Relaxed structures from a DFT study of the etch step CF4(g) → CF3 (on 1 O) + F (on 2 Zn) (CF4 breaking its C-F bond) on bare wurtzite ZnO(10-10)

They can include metastable forms, forms that only their symmetry keeps from distorting, and reference structures, such as a clean host or a free molecule. Many lattices were held, and may come from another functional. Learned potentials proposed many of the starting structures, and made any amorphous part.

A slab (1 C, 4 F, 64 O and 64 Zn atoms), relaxed in r2SCAN+rVV10 with the first 64 atoms held:
133
Lattice="12.9027 0 0 0 10.3924 0 0 0 27.5" pbc="T T F"
O 1.611 1.972 6
O 4.837 1.972 6
O 8.062 1.972 6
O 11.288 1.972 6
O 1.611 7.168 6
O 4.837 7.168 6
O 8.062 7.168 6
O 11.288 7.168 6
Zn 1.607 0.163 6.344
Zn 4.833 0.163 6.344
Zn 8.059 0.163 6.344
Zn 11.284 0.163 6.344
Zn 1.607 5.359 6.344
Zn 4.833 5.359 6.344
Zn 8.059 5.359 6.344
Zn 11.284 5.359 6.344
Zn 3.224 2.578 6.815
Zn 6.45 2.578 6.815
Zn 9.675 2.578 6.815
Zn 12.901 2.578 6.815
Zn 3.224 7.774 6.815
Zn 6.45 7.774 6.815
Zn 9.675 7.774 6.815
Zn 12.901 7.774 6.815
O 3.22 4.541 6.964
O 6.446 4.541 6.964
O 9.671 4.541 6.964
O 12.897 4.541 6.964
O 3.22 9.737 6.964
O 6.446 9.737 6.964
O 9.671 9.737 6.964
O 12.897 9.737 6.964
O 0.003 1.941 8.765
O 3.228 1.941 8.765
O 6.454 1.941 8.765
O 9.68 1.941 8.765
O 0.003 7.137 8.765
O 3.228 7.137 8.765
O 6.454 7.137 8.765
O 9.68 7.137 8.765
Zn -0.001 5.179 8.878
Zn 3.225 5.179 8.878
Zn 6.45 5.179 8.878
Zn 9.676 5.179 8.878
Zn -0.001 10.376 8.878
Zn 3.225 10.376 8.878
Zn 6.45 10.376 8.878
Zn 9.676 10.376 8.878
Zn 1.616 2.556 9.675
Zn 4.841 2.556 9.675
Zn 8.067 2.556 9.675
Zn 11.293 2.556 9.675
Zn 1.616 7.752 9.675
Zn 4.841 7.752 9.675
Zn 8.067 7.752 9.675
Zn 11.293 7.752 9.675
O 1.612 4.53 9.758
O 4.838 4.53 9.758
O 8.064 4.53 9.758
O 11.289 4.53 9.758
O 1.612 9.726 9.758
O 4.838 9.726 9.758
O 8.064 9.726 9.758
O 11.289 9.726 9.758
O 1.631 1.934 11.562
O 4.86 1.934 11.562
O 8.086 1.935 11.564
O 11.31 1.935 11.563
Zn 1.632 5.154 11.644
Zn 4.858 5.154 11.644
Zn 8.083 5.154 11.644
Zn 11.309 5.154 11.644
O 1.632 7.13 11.563
O 4.859 7.131 11.563
O 8.084 7.131 11.563
O 11.309 7.131 11.563
Zn 1.633 10.35 11.645
Zn 4.859 10.35 11.645
Zn 8.085 10.351 11.645
Zn 11.311 10.352 11.644
Zn 3.246 2.582 12.446
Zn 0.02 7.777 12.45
Zn 3.247 7.776 12.45
Zn 9.698 7.779 12.45
Zn 0.021 2.581 12.454
Zn 6.473 2.581 12.45
Zn 9.699 2.581 12.453
Zn 6.472 7.777 12.451
O 0.018 4.541 12.561
O 3.244 4.542 12.561
O 6.47 4.541 12.563
O 9.695 4.541 12.562
O 0.019 9.737 12.563
O 3.245 9.736 12.562
O 6.471 9.738 12.563
O 9.697 9.739 12.563
O 0.023 1.943 14.365
O 3.254 1.941 14.356
O 6.477 1.942 14.365
O 9.704 1.944 14.369
O 0.024 7.138 14.364
O 3.25 7.136 14.364
O 6.475 7.138 14.366
O 9.701 7.14 14.364
Zn 0.025 5.17 14.511
Zn 3.246 5.169 14.513
Zn 6.473 5.172 14.514
Zn 9.699 5.174 14.511
Zn 0.026 10.371 14.513
Zn 3.252 10.369 14.512
Zn 6.477 10.369 14.513
Zn 9.704 10.37 14.514
Zn 1.642 2.749 15
Zn 4.863 2.76 14.987
Zn 8.09 2.762 14.99
Zn 11.318 2.764 14.996
Zn 1.638 7.957 14.985
Zn 4.862 7.957 14.989
Zn 8.088 7.958 14.989
Zn 11.315 7.957 14.989
O 1.634 4.57 15.341
O 4.86 4.57 15.343
O 8.087 4.573 15.341
O 11.311 4.577 15.339
O 1.638 9.767 15.34
O 4.864 9.768 15.341
O 8.09 9.769 15.341
O 11.316 9.768 15.344
F 1.778 2.155 17.412
F 12.835 3.248 17.738
C 1.111 2.958 18.265
F 1.806 4.054 18.466
F 0.946 2.309 19.403

A slab (1 C, 4 F, 64 O and 64 Zn atoms), relaxed in r2SCAN+rVV10 with the first 64 atoms held:
133
Lattice="12.9027 0 0 0 10.3924 0 0 0 27.5" pbc="T T F"
O 1.611 1.972 6
O 4.837 1.972 6
O 8.062 1.972 6
O 11.288 1.972 6
O 1.611 7.168 6
O 4.837 7.168 6
O 8.062 7.168 6
O 11.288 7.168 6
Zn 1.607 0.163 6.344
Zn 4.833 0.163 6.344
Zn 8.059 0.163 6.344
Zn 11.284 0.163 6.344
Zn 1.607 5.359 6.344
Zn 4.833 5.359 6.344
Zn 8.059 5.359 6.344
Zn 11.284 5.359 6.344
Zn 3.224 2.578 6.815
Zn 6.45 2.578 6.815
Zn 9.675 2.578 6.815
Zn 12.901 2.578 6.815
Zn 3.224 7.774 6.815
Zn 6.45 7.774 6.815
Zn 9.675 7.774 6.815
Zn 12.901 7.774 6.815
O 3.22 4.541 6.964
O 6.446 4.541 6.964
O 9.671 4.541 6.964
O 12.897 4.541 6.964
O 3.22 9.737 6.964
O 6.446 9.737 6.964
O 9.671 9.737 6.964
O 12.897 9.737 6.964
O 0.003 1.941 8.765
O 3.228 1.941 8.765
O 6.454 1.941 8.765
O 9.68 1.941 8.765
O 0.003 7.137 8.765
O 3.228 7.137 8.765
O 6.454 7.137 8.765
O 9.68 7.137 8.765
Zn -0.001 5.179 8.878
Zn 3.225 5.179 8.878
Zn 6.45 5.179 8.878
Zn 9.676 5.179 8.878
Zn -0.001 10.376 8.878
Zn 3.225 10.376 8.878
Zn 6.45 10.376 8.878
Zn 9.676 10.376 8.878
Zn 1.616 2.556 9.675
Zn 4.841 2.556 9.675
Zn 8.067 2.556 9.675
Zn 11.293 2.556 9.675
Zn 1.616 7.752 9.675
Zn 4.841 7.752 9.675
Zn 8.067 7.752 9.675
Zn 11.293 7.752 9.675
O 1.612 4.53 9.758
O 4.838 4.53 9.758
O 8.064 4.53 9.758
O 11.289 4.53 9.758
O 1.612 9.726 9.758
O 4.838 9.726 9.758
O 8.064 9.726 9.758
O 11.289 9.726 9.758
O 1.64 1.936 11.54
O 11.273 1.927 11.537
O 4.824 1.968 11.6
O 8.095 1.95 11.595
Zn 4.847 5.146 11.638
Zn 11.262 5.146 11.635
Zn 1.633 5.18 11.608
O 1.636 7.143 11.559
O 4.842 7.126 11.563
O 8.078 7.121 11.563
O 11.298 7.12 11.568
Zn 11.288 10.349 11.645
Zn 1.599 10.36 11.64
Zn 4.856 10.381 11.638
Zn 8.082 10.364 11.648
Zn 8.073 5.138 11.652
Zn 0 2.591 12.384
Zn 3.239 7.83 12.429
Zn 6.465 7.777 12.441
Zn 3.188 2.549 12.536
Zn 6.469 2.581 12.472
O 0.027 4.564 12.521
Zn 0.015 7.75 12.461
Zn 9.688 7.775 12.465
O 0 9.696 12.527
Zn 9.729 2.545 12.558
O 3.209 4.527 12.564
O 6.445 4.545 12.57
O 9.678 4.514 12.564
O 6.458 9.741 12.553
O 9.682 9.736 12.578
O 3.234 9.785 12.558
O 12.901 1.914 14.17
O 3.22 7.157 14.325
O 6.457 1.954 14.399
Zn 12.762 5.15 14.381
Zn 3.326 5.213 14.39
O 0.054 7.096 14.384
O 6.449 7.132 14.36
O 9.689 7.088 14.365
Zn 3.232 0.008 14.501
O 9.782 1.948 14.488
O 3.144 2.016 14.499
Zn 9.674 5.102 14.524
Zn 6.452 5.161 14.524
Zn 6.468 10.371 14.507
Zn 9.701 10.372 14.547
Zn 12.862 10.369 14.451
Zn 4.84 2.742 15.046
Zn 8.122 2.718 15.024
Zn 8.085 7.933 14.975
Zn 11.308 7.891 15
Zn 4.844 7.975 14.966
Zn 1.629 7.988 15.057
Zn 11.477 2.629 15.338
O 8.046 4.54 15.345
O 11.287 4.511 15.316
O 8.07 9.745 15.324
O 11.308 9.701 15.329
O 1.6 9.82 15.306
O 4.837 9.786 15.318
Zn 1.468 2.334 15.375
O 4.814 4.573 15.35
O 1.607 4.589 15.459
F 0.1 2.339 16.708
C 1.633 5.014 16.717
F 2.189 6.291 16.8
F 0.433 5.124 17.279
F 2.398 4.235 17.497

A slab (1 C, 4 F, 64 O and 64 Zn atoms), relaxed in r2SCAN+rVV10 with the first 64 atoms held:
133
Lattice="12.9027 0 0 0 10.3924 0 0 0 27.5" pbc="T T F"
O 1.611 1.972 6
O 4.837 1.972 6
O 8.062 1.972 6
O 11.288 1.972 6
O 1.611 7.168 6
O 4.837 7.168 6
O 8.062 7.168 6
O 11.288 7.168 6
Zn 1.607 0.163 6.344
Zn 4.833 0.163 6.344
Zn 8.059 0.163 6.344
Zn 11.284 0.163 6.344
Zn 1.607 5.359 6.344
Zn 4.833 5.359 6.344
Zn 8.059 5.359 6.344
Zn 11.284 5.359 6.344
Zn 3.224 2.578 6.815
Zn 6.45 2.578 6.815
Zn 9.675 2.578 6.815
Zn 12.901 2.578 6.815
Zn 3.224 7.774 6.815
Zn 6.45 7.774 6.815
Zn 9.675 7.774 6.815
Zn 12.901 7.774 6.815
O 3.22 4.541 6.964
O 6.446 4.541 6.964
O 9.671 4.541 6.964
O 12.897 4.541 6.964
O 3.22 9.737 6.964
O 6.446 9.737 6.964
O 9.671 9.737 6.964
O 12.897 9.737 6.964
O 0.003 1.941 8.765
O 3.228 1.941 8.765
O 6.454 1.941 8.765
O 9.68 1.941 8.765
O 0.003 7.137 8.765
O 3.228 7.137 8.765
O 6.454 7.137 8.765
O 9.68 7.137 8.765
Zn -0.001 5.179 8.878
Zn 3.225 5.179 8.878
Zn 6.45 5.179 8.878
Zn 9.676 5.179 8.878
Zn -0.001 10.376 8.878
Zn 3.225 10.376 8.878
Zn 6.45 10.376 8.878
Zn 9.676 10.376 8.878
Zn 1.616 2.556 9.675
Zn 4.841 2.556 9.675
Zn 8.067 2.556 9.675
Zn 11.293 2.556 9.675
Zn 1.616 7.752 9.675
Zn 4.841 7.752 9.675
Zn 8.067 7.752 9.675
Zn 11.293 7.752 9.675
O 1.612 4.53 9.758
O 4.838 4.53 9.758
O 8.064 4.53 9.758
O 11.289 4.53 9.758
O 1.612 9.726 9.758
O 4.838 9.726 9.758
O 8.064 9.726 9.758
O 11.289 9.726 9.758
O 1.631 1.935 11.561
O 4.856 1.936 11.562
O 8.084 1.936 11.564
O 11.31 1.937 11.563
Zn 1.632 5.155 11.644
Zn 4.856 5.155 11.644
Zn 8.082 5.155 11.643
Zn 11.309 5.155 11.643
O 1.631 7.132 11.563
O 4.856 7.132 11.563
O 8.082 7.132 11.563
O 11.308 7.132 11.563
Zn 1.632 10.353 11.644
Zn 4.854 10.353 11.644
Zn 8.083 10.352 11.643
Zn 11.31 10.353 11.643
Zn 6.47 2.583 12.449
Zn 0.019 7.779 12.449
Zn 6.47 7.78 12.448
Zn 9.696 7.78 12.448
Zn 0.022 2.585 12.453
Zn 3.243 2.585 12.451
Zn 9.698 2.583 12.452
Zn 3.244 7.779 12.45
O 0.017 4.546 12.561
O 3.243 4.546 12.563
O 6.468 4.543 12.561
O 9.694 4.543 12.56
O 0.018 9.739 12.563
O 3.241 9.739 12.565
O 6.468 9.74 12.559
O 9.695 9.74 12.56
O 0.026 1.95 14.361
O 3.247 1.948 14.358
O 6.473 1.946 14.364
O 9.702 1.947 14.367
O 0.022 7.144 14.364
O 3.246 7.144 14.366
O 6.472 7.143 14.364
O 9.699 7.142 14.363
Zn 0.023 5.176 14.511
Zn 3.244 5.176 14.515
Zn 6.471 5.176 14.511
Zn 9.698 5.176 14.509
Zn 0.02 10.377 14.508
Zn 3.243 10.377 14.514
Zn 6.47 10.373 14.509
Zn 9.698 10.374 14.51
Zn 1.638 2.762 15.018
Zn 4.859 2.764 14.985
Zn 8.087 2.765 14.987
Zn 11.317 2.766 14.992
Zn 1.634 7.964 14.988
Zn 4.86 7.963 14.987
Zn 8.086 7.962 14.985
Zn 11.312 7.963 14.985
O 1.631 4.581 15.344
O 4.859 4.575 15.34
O 8.085 4.577 15.337
O 11.31 4.577 15.34
O 1.629 9.775 15.35
O 4.857 9.774 15.341
O 8.084 9.772 15.335
O 11.311 9.772 15.34
F 2.083 1.752 17.282
F 12.887 1.219 17.415
C 1.136 1.212 18.07
F 1.477 10.378 18.386
F 1.028 1.95 19.16

A slab (1 C, 4 F, 64 O and 64 Zn atoms), relaxed in r2SCAN+rVV10 with the first 64 atoms held:
133
Lattice="12.9027 0 0 0 10.3924 0 0 0 27.5" pbc="T T F"
O 1.611 1.972 6
O 4.837 1.972 6
O 8.062 1.972 6
O 11.288 1.972 6
O 1.611 7.168 6
O 4.837 7.168 6
O 8.062 7.168 6
O 11.288 7.168 6
Zn 1.607 0.163 6.344
Zn 4.833 0.163 6.344
Zn 8.059 0.163 6.344
Zn 11.284 0.163 6.344
Zn 1.607 5.359 6.344
Zn 4.833 5.359 6.344
Zn 8.059 5.359 6.344
Zn 11.284 5.359 6.344
Zn 3.224 2.578 6.815
Zn 6.45 2.578 6.815
Zn 9.675 2.578 6.815
Zn 12.901 2.578 6.815
Zn 3.224 7.774 6.815
Zn 6.45 7.774 6.815
Zn 9.675 7.774 6.815
Zn 12.901 7.774 6.815
O 3.22 4.541 6.964
O 6.446 4.541 6.964
O 9.671 4.541 6.964
O 12.897 4.541 6.964
O 3.22 9.737 6.964
O 6.446 9.737 6.964
O 9.671 9.737 6.964
O 12.897 9.737 6.964
O 0.003 1.941 8.765
O 3.228 1.941 8.765
O 6.454 1.941 8.765
O 9.68 1.941 8.765
O 0.003 7.137 8.765
O 3.228 7.137 8.765
O 6.454 7.137 8.765
O 9.68 7.137 8.765
Zn -0.001 5.179 8.878
Zn 3.225 5.179 8.878
Zn 6.45 5.179 8.878
Zn 9.676 5.179 8.878
Zn -0.001 10.376 8.878
Zn 3.225 10.376 8.878
Zn 6.45 10.376 8.878
Zn 9.676 10.376 8.878
Zn 1.616 2.556 9.675
Zn 4.841 2.556 9.675
Zn 8.067 2.556 9.675
Zn 11.293 2.556 9.675
Zn 1.616 7.752 9.675
Zn 4.841 7.752 9.675
Zn 8.067 7.752 9.675
Zn 11.293 7.752 9.675
O 1.612 4.53 9.758
O 4.838 4.53 9.758
O 8.064 4.53 9.758
O 11.289 4.53 9.758
O 1.612 9.726 9.758
O 4.838 9.726 9.758
O 8.064 9.726 9.758
O 11.289 9.726 9.758
O 1.632 1.932 11.56
O 4.86 1.934 11.561
O 8.085 1.935 11.564
O 11.306 1.934 11.561
Zn 1.631 5.154 11.644
Zn 4.856 5.153 11.645
Zn 8.082 5.154 11.644
Zn 11.306 5.154 11.644
O 1.631 7.13 11.562
O 4.857 7.13 11.563
O 8.082 7.131 11.563
O 11.306 7.131 11.563
Zn 1.631 10.349 11.645
Zn 4.857 10.35 11.644
Zn 8.084 10.351 11.645
Zn 11.308 10.35 11.645
Zn 0.019 2.583 12.445
Zn 3.245 2.581 12.446
Zn 0.018 7.775 12.45
Zn 3.245 7.776 12.45
Zn 6.472 2.58 12.451
Zn 9.698 2.581 12.456
Zn 6.47 7.778 12.45
Zn 9.695 7.777 12.452
O 0.016 4.543 12.56
O 3.242 4.541 12.562
O 6.467 4.541 12.563
O 9.693 4.542 12.563
O 0.017 9.735 12.563
O 3.243 9.736 12.562
O 6.469 9.738 12.563
O 9.695 9.738 12.565
O 0.02 1.943 14.351
O 3.254 1.94 14.356
O 6.474 1.942 14.366
O 9.703 1.944 14.371
O 0.018 7.137 14.364
O 3.243 7.135 14.364
O 6.471 7.138 14.364
O 9.696 7.14 14.367
Zn 0.018 5.169 14.512
Zn 3.237 5.168 14.515
Zn 6.468 5.172 14.512
Zn 9.695 5.173 14.514
Zn 0.021 10.373 14.51
Zn 3.247 10.369 14.513
Zn 6.471 10.368 14.514
Zn 9.7 10.37 14.515
Zn 1.639 2.75 14.988
Zn 4.861 2.764 14.987
Zn 8.088 2.761 14.99
Zn 11.319 2.761 14.999
Zn 1.631 7.958 14.983
Zn 4.856 7.953 14.987
Zn 8.083 7.959 14.99
Zn 11.31 7.959 14.989
O 1.626 4.566 15.345
O 4.854 4.574 15.342
O 8.081 4.572 15.341
O 11.306 4.575 15.341
O 1.633 9.767 15.339
O 4.858 9.764 15.341
O 8.085 9.77 15.342
O 11.313 9.77 15.347
F 1.583 1.813 17.281
F 12.472 2.558 17.599
C 0.743 2.345 18.185
F 1.239 3.481 18.621
F 0.596 1.495 19.178

A slab (1 C, 4 F, 64 O and 64 Zn atoms), relaxed in r2SCAN+rVV10 with the first 64 atoms held:
133
Lattice="12.9027 0 0 0 10.3924 0 0 0 27.5" pbc="T T F"
O 1.611 1.972 6
O 4.837 1.972 6
O 8.062 1.972 6
O 11.288 1.972 6
O 1.611 7.168 6
O 4.837 7.168 6
O 8.062 7.168 6
O 11.288 7.168 6
Zn 1.607 0.163 6.344
Zn 4.833 0.163 6.344
Zn 8.059 0.163 6.344
Zn 11.284 0.163 6.344
Zn 1.607 5.359 6.344
Zn 4.833 5.359 6.344
Zn 8.059 5.359 6.344
Zn 11.284 5.359 6.344
Zn 3.224 2.578 6.815
Zn 6.45 2.578 6.815
Zn 9.675 2.578 6.815
Zn 12.901 2.578 6.815
Zn 3.224 7.774 6.815
Zn 6.45 7.774 6.815
Zn 9.675 7.774 6.815
Zn 12.901 7.774 6.815
O 3.22 4.541 6.964
O 6.446 4.541 6.964
O 9.671 4.541 6.964
O 12.897 4.541 6.964
O 3.22 9.737 6.964
O 6.446 9.737 6.964
O 9.671 9.737 6.964
O 12.897 9.737 6.964
O 0.003 1.941 8.765
O 3.228 1.941 8.765
O 6.454 1.941 8.765
O 9.68 1.941 8.765
O 0.003 7.137 8.765
O 3.228 7.137 8.765
O 6.454 7.137 8.765
O 9.68 7.137 8.765
Zn -0.001 5.179 8.878
Zn 3.225 5.179 8.878
Zn 6.45 5.179 8.878
Zn 9.676 5.179 8.878
Zn -0.001 10.376 8.878
Zn 3.225 10.376 8.878
Zn 6.45 10.376 8.878
Zn 9.676 10.376 8.878
Zn 1.616 2.556 9.675
Zn 4.841 2.556 9.675
Zn 8.067 2.556 9.675
Zn 11.293 2.556 9.675
Zn 1.616 7.752 9.675
Zn 4.841 7.752 9.675
Zn 8.067 7.752 9.675
Zn 11.293 7.752 9.675
O 1.612 4.53 9.758
O 4.838 4.53 9.758
O 8.064 4.53 9.758
O 11.289 4.53 9.758
O 1.612 9.726 9.758
O 4.838 9.726 9.758
O 8.064 9.726 9.758
O 11.289 9.726 9.758
O 1.633 1.934 11.562
O 4.857 1.935 11.564
O 8.081 1.935 11.564
O 11.305 1.933 11.56
Zn 1.632 5.152 11.646
Zn 4.858 5.153 11.644
Zn 8.082 5.153 11.644
Zn 11.306 5.154 11.644
O 1.632 7.129 11.563
O 4.858 7.13 11.563
O 8.082 7.13 11.563
O 11.306 7.13 11.562
Zn 11.308 10.349 11.645
Zn 1.631 10.35 11.645
Zn 4.857 10.351 11.645
Zn 8.082 10.35 11.644
Zn 0.018 2.582 12.442
Zn 0.018 7.776 12.447
Zn 3.245 7.777 12.449
Zn 3.245 2.58 12.455
Zn 6.469 2.58 12.454
Zn 9.696 2.58 12.453
Zn 6.47 7.777 12.451
Zn 9.695 7.777 12.452
O 0.015 4.542 12.559
O 3.245 4.54 12.561
O 6.469 4.541 12.564
O 9.694 4.54 12.562
O 0.017 9.735 12.56
O 3.243 9.737 12.562
O 6.468 9.737 12.563
O 9.693 9.737 12.563
O 0.016 1.939 14.349
O 3.248 1.94 14.369
O 6.471 1.942 14.368
O 9.697 1.941 14.367
O 0.018 7.137 14.363
O 3.249 7.138 14.363
O 6.473 7.137 14.365
O 9.699 7.136 14.366
Zn 0.017 5.17 14.51
Zn 3.25 5.171 14.512
Zn 6.473 5.17 14.514
Zn 9.7 5.169 14.512
Zn 0.022 10.368 14.511
Zn 3.248 10.366 14.514
Zn 6.473 10.368 14.514
Zn 9.698 10.368 14.513
Zn 1.629 2.749 14.991
Zn 4.858 2.761 14.997
Zn 8.085 2.76 14.992
Zn 11.314 2.756 14.991
Zn 1.634 7.953 14.984
Zn 4.861 7.956 14.99
Zn 8.086 7.954 14.991
Zn 11.311 7.959 14.99
O 1.633 4.571 15.323
O 4.86 4.572 15.347
O 8.086 4.571 15.341
O 11.31 4.567 15.347
O 1.633 9.764 15.338
O 4.86 9.767 15.343
O 8.085 9.765 15.341
O 11.311 9.769 15.342
F 0.835 2.452 17.39
F 2.562 3.598 18.032
F 0.579 4.462 18.176
C 1.287 3.361 18.279
F 1.155 2.851 19.492
